Relaxed structures: AlAs0.8125Sb0.1875/Al0.25Ga0.75As0.5625Sb0.4375 on GaAs(001)

Each layer is strained to the substrate's lattice, and an alloy is one quasirandom cell.

A superlattice of the two layers (Al31As35Ga17Sb13), relaxed in r2SCAN:
96
Lattice="7.9917 0 0 0 7.9917 0 0 0 35.7153" pbc="T T T"
Al 3.994 0.006 0.698
Al 0.002 0.12 0.746
Al 4.014 3.994 0.735
Al 7.969 3.886 0.787
As 2.005 0.043 2.16
As 5.986 0.041 2.158
As 2.004 3.958 2.169
As 5.983 3.958 2.205
Al 1.911 5.997 3.533
Al 6.079 6.006 3.545
Al 2.025 1.999 3.662
Al 5.966 1.988 3.672
As 0.002 1.995 5.059
As 3.993 1.995 5.147
As 0.002 5.998 5.053
Sb 3.992 5.998 5.102
Al 0.001 0.003 6.493
Al -0.001 3.993 6.49
Al 3.993 0.085 6.667
Al 3.995 3.913 6.662
As 1.935 0.011 8.007
As 6.055 0.012 8.007
As 1.935 3.984 8.007
As 6.055 3.984 8.007
Al 1.88 1.995 9.446
Al 6.11 1.997 9.449
Al 1.895 5.996 9.432
Al 6.096 5.994 9.434
As 0.001 1.991 10.986
Sb 3.993 1.991 10.984
As 0.001 5.997 10.982
Sb 3.993 5.998 10.986
Al 7.989 0.01 12.433
Al 0.008 3.983 12.411
Al 3.984 3.994 12.634
Al 3.997 7.99 12.654
As 6.062 3.975 13.923
As 1.927 0.015 13.974
As 6.063 0.013 13.979
As 1.925 3.978 13.963
Al 6.115 5.96 15.344
Al 1.954 2.001 15.437
Al 6.038 2.025 15.415
Al 1.868 5.988 15.369
As 4.007 2.024 16.809
As 7.981 2.015 16.91
Sb 4.003 5.975 16.864
As 7.975 5.968 16.916
Al 4.086 0.131 18.329
Al 7.903 7.99 18.301
Ga 3.988 3.887 18.408
Ga 0.005 3.987 18.395
As 5.996 0.04 19.822
As 5.99 3.958 19.819
Sb 1.997 0.029 19.866
As 2.002 3.941 19.869
Ga 5.936 5.988 21.194
Ga 6.015 2.006 21.308
Ga 2.099 5.894 21.336
Al 1.981 2.083 21.462
As 4.048 2.012 22.786
As 7.94 2.013 22.833
As 4.068 5.976 22.771
Sb 7.96 5.978 22.825
Ga 4.092 3.996 24.226
Al 4.097 7.991 24.2
Ga 7.901 0.103 24.348
Ga 7.883 3.891 24.361
Sb 2.04 0.039 25.828
As 5.948 0.03 25.809
Sb 2.03 3.959 25.828
As 5.946 3.958 25.8
Ga 5.983 5.969 27.182
Ga 5.914 2.017 27.296
Ga 1.984 5.995 27.399
Ga 2.119 1.999 27.516
As 4.082 2.022 28.929
Sb 7.947 2.008 28.94
Sb 4.054 5.983 28.915
Sb 7.912 5.974 28.929
Al 4.121 0.115 30.423
Ga 4.028 3.908 30.497
Ga 7.974 3.993 30.618
Al 7.841 7.984 30.566
Sb 2.033 0.026 31.975
As 2.045 3.952 31.981
As 5.956 3.971 32.022
As 5.929 0.037 32.053
Ga 5.887 5.986 33.422
Ga 5.969 2.018 33.518
Ga 2.12 5.897 33.457
Al 2.01 2.088 33.569
As 7.977 2.024 34.948
Sb 7.988 5.979 34.947
As 4.001 2.02 35
As 4.011 5.975 34.995
